Relaxed structures: Fm-3m Au(111) on Pm-3m ScPd3(111)

4 cells of Au(111) on 1 of ScPd3(111), with [1-10] along [10-1]; the film is strained by −3.5% and −3.5% in the plane and +4.7% along its normal. The learned potential PET-MAD placed the film on the substrate, for up to three pairs of terminations. DFT then relaxed up to 6 Å on each side of the interface, with the rest of the substrate held and the rest of the film rigid, and the same atoms of each slab alone.

The strained slab of Fm-3m Au(111) alone (Au20), relaxed in r2SCAN+rVV10:
20
Lattice="5.6084 0 0 -2.8042 4.857 0 0 0 24" pbc="T T F"
Au -0.017 1.612 6.983
Au 2.787 1.612 6.985
Au -1.419 4.041 6.984
Au 1.385 4.041 6.983
Au 1.41 0.786 9.526
Au 4.214 0.786 9.525
Au 0.008 3.215 9.526
Au 2.812 3.215 9.526
Au 1.404 2.398 12.007
Au 4.208 2.398 12.007
Au 0.002 4.827 12.007
Au 2.806 4.827 12.007
Au 0.002 1.583 14.504
Au 2.806 1.583 14.504
Au -1.4 4.011 14.504
Au 1.404 4.011 14.504
Au 1.405 0.774 17.065
Au 4.21 0.774 17.065
Au 0.003 3.203 17.065
Au 2.808 3.203 17.065
